Relaxed structures: P63/mmc Cr2AlC(0001) on I4/m Nb5Te4(110)

12 cells of Cr2AlC(0001) on 3 of Nb5Te4(110), with [5-1-40] along [1-1-1]; the film is strained by +2.0% and −4.5% in the plane and +0.6% along its normal. The learned potential PET-MAD placed the film on the substrate, for up to three pairs of terminations. DFT then relaxed up to 6 Å on each side of the interface, with the rest of the substrate held and the rest of the film rigid, and the same atoms of each slab alone.

The interface (24 Al, 24 C, 48 Cr, 30 Nb and 24 Te atoms), relaxed in r2SCAN+rVV10:
150
Lattice="-1.8423 7.309 0 -11.0539 0 0 0 0 38.4" pbc="T T F"
Te -9.212 1.659 6.68
Te -5.527 1.659 6.68
Te -1.842 1.659 6.68
Te -11.055 4.812 7.442
Te -7.37 4.812 7.442
Te -3.686 4.812 7.442
Nb -9.214 6.927 7.378
Nb -5.529 6.927 7.378
Nb -1.844 6.927 7.378
Nb -11.054 2.356 8.8
Nb -7.37 2.356 8.8
Nb -3.685 2.356 8.8
Nb -9.212 0.103 9.321
Nb -5.527 0.103 9.321
Nb -1.842 0.103 9.321
Nb -9.21 5.101 9.656
Nb -5.526 5.101 9.656
Nb -1.841 5.101 9.656
Te -9.211 2.594 10.958
Te -5.527 2.594 10.958
Te -1.842 2.594 10.958
Nb -11.054 0.502 11.463
Nb -7.369 0.502 11.463
Nb -3.685 0.502 11.463
Te -11.054 5.667 11.744
Te -7.369 5.667 11.744
Te -3.685 5.667 11.744
Te -11.054 1.642 13.994
Te -7.369 1.642 13.994
Te -3.685 1.642 13.994
Nb -11.054 6.807 14.275
Nb -7.369 6.807 14.275
Nb -3.685 6.807 14.275
Te -5.531 4.708 14.744
Te -9.22 4.707 14.763
Te -1.839 4.715 14.811
Nb -9.234 2.21 16.095
Nb -5.527 2.231 16.071
Nb -1.801 2.198 16.109
Nb -9.213 7.223 16.441
Nb -5.53 7.224 16.465
Nb -1.828 7.229 16.466
Nb -7.363 4.91 16.848
Nb -11.009 4.822 16.941
Nb -3.722 4.89 16.858
Te -3.699 2.41 18.284
Te -7.335 2.49 18.286
Te -10.996 2.424 18.499
Nb -9.116 0.342 18.705
Nb -5.623 0.349 18.698
Nb -1.788 0.36 18.708
Te -9.175 5.406 18.903
Te -1.83 5.444 18.866
Te -5.531 5.594 18.936
Cr -6.694 1.877 20.927
Cr -3.906 1.86 20.91
Cr -9.461 1.876 20.995
Cr -1.142 1.871 20.994
Cr -10.972 4.304 21.043
Cr -12.511 6.735 21.047
Cr -9.744 6.748 21.038
Cr -8.241 4.332 21.111
Cr -2.678 4.333 21.095
Cr -5.459 4.358 21.146
Cr -6.948 6.73 21.076
Cr -4.243 6.733 21.093
C -8.02 1.078 22.042
C -5.257 1.071 22.031
C -10.787 1.066 22.061
C -2.501 1.066 22.062
C -9.57 3.501 22.113
C -6.808 3.481 22.091
C -4.028 3.467 22.064
C -1.265 3.501 22.088
C -11.085 5.927 22.101
C -8.317 5.941 22.143
C -2.805 5.935 22.146
C -5.557 5.927 22.231
Cr -5.369 2.646 23.146
Cr -9.353 0.255 23.164
Cr -6.596 0.266 23.165
Cr -3.837 0.28 23.197
Cr -1.057 0.265 23.191
Cr -10.9 2.682 23.189
Cr -8.131 2.664 23.177
Cr -2.609 2.668 23.152
Cr -9.672 5.127 23.216
Cr -4.122 5.09 23.249
Cr -1.365 5.121 23.209
Cr -6.909 5.1 23.258
Al -9.514 1.84 25.277
Al -6.746 1.848 25.275
Al -3.987 1.86 25.281
Al -1.229 1.852 25.279
Al -11.042 4.284 25.287
Al -8.292 4.275 25.294
Al -5.513 4.263 25.291
Al -2.737 4.271 25.291
Al -12.581 6.723 25.276
Al -9.822 6.731 25.276
Al -7.064 6.737 25.281
Al -4.296 6.728 25.279
Cr -9.36 0.246 27.366
Cr -6.597 0.246 27.366
Cr -3.833 0.246 27.366
Cr -1.07 0.246 27.366
Cr -10.896 2.683 27.366
Cr -8.132 2.683 27.366
Cr -5.369 2.683 27.366
Cr -2.605 2.683 27.366
Cr -9.668 5.119 27.366
Cr -6.904 5.119 27.366
Cr -4.141 5.119 27.366
Cr -1.377 5.119 27.366
C -10.776 1.063 28.46
C -8.012 1.063 28.46
C -5.249 1.063 28.46
C -2.486 1.063 28.46
C -9.548 3.499 28.46
C -6.784 3.499 28.46
C -4.021 3.499 28.46
C -1.257 3.499 28.46
C -11.083 5.936 28.46
C -8.32 5.936 28.46
C -5.556 5.936 28.46
C -2.793 5.936 28.46
Cr -9.432 1.88 29.532
Cr -6.668 1.88 29.532
Cr -3.905 1.88 29.532
Cr -1.142 1.88 29.532
Cr -10.967 4.316 29.532
Cr -8.204 4.316 29.532
Cr -5.44 4.316 29.532
Cr -2.677 4.316 29.532
Cr -12.503 6.752 29.532
Cr -9.739 6.752 29.532
Cr -6.976 6.752 29.532
Cr -4.212 6.752 29.532
Al -9.313 0.259 31.707
Al -6.55 0.259 31.707
Al -3.786 0.259 31.707
Al -1.023 0.259 31.707
Al -10.848 2.696 31.707
Al -8.085 2.696 31.707
Al -5.321 2.696 31.707
Al -2.558 2.696 31.707
Al -9.62 5.132 31.707
Al -6.856 5.132 31.707
Al -4.093 5.132 31.707
Al -1.33 5.132 31.707

The strained slab of P63/mmc Cr2AlC(0001) alone (24 Al, 24 C and 48 Cr atoms), relaxed in r2SCAN+rVV10:
96
Lattice="-1.8423 7.309 0 -11.0539 0 0 0 0 24" pbc="T T F"
Cr -9.426 1.896 6.703
Cr -6.663 1.896 6.703
Cr -3.899 1.896 6.703
Cr -1.136 1.896 6.703
Cr -10.962 4.332 6.703
Cr -8.198 4.332 6.703
Cr -5.435 4.333 6.703
Cr -2.671 4.332 6.703
Cr -12.497 6.769 6.703
Cr -9.733 6.769 6.703
Cr -6.97 6.769 6.703
Cr -4.207 6.769 6.703
C -10.772 1.078 7.726
C -8.009 1.078 7.726
C -5.245 1.078 7.726
C -2.482 1.078 7.726
C -9.544 3.514 7.726
C -6.78 3.514 7.726
C -4.017 3.514 7.726
C -1.254 3.514 7.726
C -11.079 5.95 7.726
C -8.316 5.95 7.726
C -5.552 5.95 7.726
C -2.789 5.95 7.726
Cr -9.342 0.266 8.833
Cr -6.579 0.266 8.833
Cr -3.816 0.266 8.833
Cr -1.052 0.266 8.833
Cr -10.878 2.703 8.833
Cr -8.114 2.703 8.833
Cr -5.351 2.703 8.833
Cr -2.587 2.703 8.833
Cr -9.649 5.139 8.833
Cr -6.886 5.139 8.833
Cr -4.122 5.139 8.833
Cr -1.359 5.139 8.833
Al -9.499 1.862 10.925
Al -6.735 1.862 10.925
Al -3.972 1.862 10.925
Al -1.208 1.862 10.925
Al -11.034 4.299 10.925
Al -8.271 4.299 10.925
Al -5.507 4.299 10.925
Al -2.744 4.299 10.925
Al -12.569 6.735 10.925
Al -9.806 6.735 10.925
Al -7.042 6.735 10.925
Al -4.279 6.735 10.925
Cr -9.351 0.261 13.01
Cr -6.587 0.261 13.01
Cr -3.824 0.261 13.01
Cr -1.06 0.261 13.01
Cr -10.886 2.697 13.01
Cr -8.123 2.697 13.01
Cr -5.359 2.697 13.01
Cr -2.596 2.697 13.01
Cr -9.658 5.133 13.01
Cr -6.894 5.133 13.01
Cr -4.131 5.133 13.01
Cr -1.367 5.133 13.01
C -10.766 1.078 14.104
C -8.003 1.078 14.104
C -5.239 1.078 14.104
C -2.476 1.078 14.104
C -9.538 3.514 14.104
C -6.775 3.514 14.104
C -4.011 3.514 14.104
C -1.248 3.514 14.104
C -11.073 5.95 14.104
C -8.31 5.95 14.104
C -5.546 5.95 14.104
C -2.783 5.95 14.104
Cr -9.422 1.894 15.176
Cr -6.659 1.894 15.176
Cr -3.896 1.894 15.176
Cr -1.132 1.894 15.176
Cr -10.958 4.331 15.176
Cr -8.194 4.331 15.176
Cr -5.431 4.331 15.176
Cr -2.667 4.331 15.176
Cr -12.493 6.767 15.176
Cr -9.729 6.767 15.176
Cr -6.966 6.767 15.176
Cr -4.202 6.767 15.176
Al -9.303 0.274 17.351
Al -6.54 0.274 17.351
Al -3.776 0.274 17.351
Al -1.013 0.274 17.351
Al -10.839 2.71 17.351
Al -8.075 2.71 17.351
Al -5.312 2.71 17.351
Al -2.548 2.71 17.351
Al -9.61 5.147 17.351
Al -6.847 5.147 17.351
Al -4.083 5.147 17.351
Al -1.32 5.147 17.351

The interface (24 Al, 24 C, 48 Cr, 30 Nb and 24 Te atoms), relaxed in r2SCAN+rVV10:
150
Lattice="-1.8423 7.309 0 -11.0539 0 0 0 0 38.4" pbc="T T F"
Te -9.212 1.659 6.561
Te -5.527 1.659 6.561
Te -1.842 1.659 6.561
Te -11.055 4.812 7.324
Te -7.37 4.812 7.324
Te -3.686 4.812 7.324
Nb -9.214 6.927 7.259
Nb -5.529 6.927 7.259
Nb -1.844 6.927 7.259
Nb -11.054 2.356 8.681
Nb -7.37 2.356 8.681
Nb -3.685 2.356 8.681
Nb -9.212 0.103 9.203
Nb -5.527 0.103 9.203
Nb -1.842 0.103 9.203
Nb -9.21 5.101 9.537
Nb -5.526 5.101 9.537
Nb -1.841 5.101 9.537
Te -9.211 2.594 10.839
Te -5.527 2.594 10.839
Te -1.842 2.594 10.839
Nb -11.054 0.502 11.345
Nb -7.369 0.502 11.345
Nb -3.685 0.502 11.345
Te -11.054 5.667 11.625
Te -7.369 5.667 11.625
Te -3.685 5.667 11.625
Te -11.054 1.642 13.876
Te -7.369 1.642 13.876
Te -3.685 1.642 13.876
Nb -11.054 6.807 14.156
Nb -7.369 6.807 14.156
Nb -3.685 6.807 14.156
Te -9.214 4.75 14.709
Te -5.536 4.75 14.693
Te -1.847 4.755 14.74
Nb -9.231 2.229 15.902
Nb -5.528 2.241 15.895
Nb -1.804 2.217 15.901
Nb -12.884 7.269 16.405
Nb -9.211 7.29 16.388
Nb -5.534 7.283 16.378
Nb -11.017 4.992 16.847
Nb -7.363 5.025 16.831
Nb -3.73 5.01 16.841
Te -11.034 2.443 18.107
Te -3.661 2.446 18.051
Te -7.389 2.457 18.055
Nb -1.79 0.377 18.743
Nb -5.522 0.461 18.698
Nb -9.266 0.355 18.808
Te -1.856 5.425 18.855
Te -9.17 5.567 18.884
Te -5.559 5.569 18.896
Al -6.942 1.738 21.155
Al -9.692 1.845 21.21
Al -4.269 1.782 21.154
Al -1.502 1.855 21.184
Al -11.324 4.295 21.342
Al -8.56 4.273 21.346
Al -3.016 4.307 21.338
Al -7.338 6.774 21.304
Al -4.484 6.818 21.324
Al -1.81 6.902 21.276
Al -5.767 4.244 21.351
Al -10.21 6.804 21.356
Cr -6.881 0.264 23.326
Cr -4.1 0.262 23.315
Cr -11.166 2.67 23.302
Cr -8.401 2.674 23.317
Cr -5.645 2.676 23.322
Cr -2.88 2.68 23.295
Cr -9.946 5.138 23.318
Cr -7.176 5.131 23.307
Cr -4.412 5.138 23.322
Cr -1.653 5.157 23.304
Cr -9.649 0.28 23.402
Cr -1.341 0.276 23.386
C -8.291 1.074 24.439
C -5.529 1.066 24.411
C -2.77 1.076 24.422
C -9.831 3.509 24.391
C -7.066 3.507 24.397
C -4.305 3.508 24.391
C -1.543 3.516 24.378
C -11.369 5.95 24.426
C -8.602 5.951 24.405
C -5.84 5.951 24.404
C -3.076 5.952 24.422
C -11.061 1.083 24.458
Cr -9.717 1.913 25.511
Cr -6.95 1.895 25.498
Cr -4.193 1.895 25.488
Cr -1.438 1.913 25.5
Cr -11.256 4.323 25.479
Cr -8.489 4.327 25.485
Cr -5.728 4.326 25.488
Cr -2.963 4.322 25.479
Cr -10.021 6.756 25.513
Cr -7.262 6.76 25.494
Cr -4.508 6.761 25.51
Cr -1.741 6.755 25.527
Al -9.576 0.286 27.581
Al -6.812 0.286 27.581
Al -4.049 0.286 27.581
Al -1.285 0.286 27.581
Al -11.111 2.723 27.581
Al -8.347 2.723 27.581
Al -5.584 2.723 27.581
Al -2.82 2.723 27.581
Al -9.883 5.159 27.581
Al -7.119 5.159 27.581
Al -4.356 5.159 27.581
Al -1.592 5.159 27.581
Cr -9.702 1.898 29.688
Cr -6.938 1.898 29.688
Cr -4.175 1.898 29.688
Cr -1.411 1.898 29.688
Cr -11.237 4.334 29.688
Cr -8.473 4.334 29.688
Cr -5.71 4.334 29.688
Cr -2.946 4.334 29.688
Cr -10.009 6.77 29.688
Cr -7.245 6.77 29.688
Cr -4.482 6.77 29.688
Cr -1.718 6.77 29.688
C -11.045 1.082 30.799
C -8.281 1.082 30.799
C -5.518 1.082 30.799
C -2.755 1.082 30.799
C -9.817 3.518 30.799
C -7.053 3.518 30.799
C -4.29 3.518 30.799
C -1.526 3.518 30.799
C -11.352 5.954 30.799
C -8.588 5.954 30.799
C -5.825 5.954 30.799
C -3.062 5.954 30.799
Cr -9.628 0.266 31.839
Cr -6.864 0.266 31.839
Cr -4.101 0.266 31.839
Cr -1.337 0.266 31.839
Cr -11.163 2.702 31.839
Cr -8.4 2.702 31.839
Cr -5.636 2.702 31.839
Cr -2.873 2.702 31.839
Cr -9.935 5.139 31.839
Cr -7.171 5.139 31.839
Cr -4.408 5.139 31.839
Cr -1.645 5.139 31.839

The strained slab of P63/mmc Cr2AlC(0001) alone (24 Al, 24 C and 48 Cr atoms), relaxed in r2SCAN+rVV10:
96
Lattice="-1.8423 7.309 0 -11.0539 0 0 0 0 24" pbc="T T F"
Al -9.78 1.832 6.758
Al -7.017 1.832 6.758
Al -4.253 1.832 6.758
Al -1.49 1.832 6.758
Al -11.316 4.268 6.758
Al -8.552 4.268 6.758
Al -5.789 4.268 6.758
Al -3.025 4.268 6.758
Al -10.087 6.704 6.758
Al -7.324 6.704 6.758
Al -4.56 6.704 6.758
Al -1.797 6.704 6.758
Cr -9.655 0.225 8.841
Cr -6.892 0.225 8.841
Cr -4.129 0.225 8.841
Cr -1.365 0.225 8.841
Cr -11.191 2.661 8.841
Cr -8.427 2.661 8.841
Cr -5.664 2.661 8.841
Cr -2.9 2.661 8.841
Cr -9.963 5.098 8.841
Cr -7.199 5.098 8.841
Cr -4.436 5.098 8.841
Cr -1.672 5.098 8.841
C -11.079 1.042 9.927
C -8.316 1.042 9.927
C -5.552 1.042 9.927
C -2.789 1.042 9.927
C -9.851 3.478 9.927
C -7.088 3.478 9.927
C -4.324 3.478 9.927
C -1.561 3.478 9.927
C -11.386 5.914 9.927
C -8.623 5.914 9.927
C -5.859 5.914 9.927
C -3.096 5.914 9.927
Cr -9.741 1.857 11.013
Cr -6.978 1.857 11.013
Cr -4.214 1.857 11.013
Cr -1.451 1.857 11.013
Cr -11.276 4.293 11.013
Cr -8.513 4.293 11.013
Cr -5.749 4.293 11.013
Cr -2.986 4.293 11.013
Cr -10.048 6.73 11.013
Cr -7.285 6.73 11.013
Cr -4.521 6.73 11.013
Cr -1.758 6.73 11.013
Al -9.597 0.252 13.095
Al -6.833 0.252 13.095
Al -4.07 0.252 13.095
Al -1.306 0.252 13.095
Al -11.132 2.688 13.095
Al -8.368 2.688 13.095
Al -5.605 2.688 13.095
Al -2.841 2.688 13.095
Al -9.904 5.125 13.095
Al -7.14 5.125 13.095
Al -4.377 5.125 13.095
Al -1.613 5.125 13.095
Cr -9.723 1.863 15.202
Cr -6.959 1.863 15.202
Cr -4.196 1.863 15.202
Cr -1.432 1.863 15.202
Cr -11.258 4.299 15.202
Cr -8.495 4.299 15.202
Cr -5.731 4.299 15.202
Cr -2.967 4.299 15.202
Cr -10.03 6.736 15.202
Cr -7.266 6.736 15.202
Cr -4.503 6.736 15.202
Cr -1.739 6.736 15.202
C -11.066 1.047 16.314
C -8.303 1.047 16.314
C -5.539 1.047 16.314
C -2.776 1.047 16.314
C -9.838 3.483 16.314
C -7.074 3.483 16.314
C -4.311 3.483 16.314
C -1.547 3.483 16.314
C -11.373 5.92 16.314
C -8.61 5.92 16.314
C -5.846 5.92 16.314
C -3.083 5.92 16.314
Cr -9.649 0.231 17.354
Cr -6.886 0.231 17.354
Cr -4.122 0.231 17.354
Cr -1.359 0.231 17.354
Cr -11.184 2.668 17.354
Cr -8.421 2.668 17.354
Cr -5.657 2.668 17.354
Cr -2.894 2.668 17.354
Cr -9.956 5.104 17.354
Cr -7.193 5.104 17.354
Cr -4.429 5.104 17.354
Cr -1.666 5.104 17.354
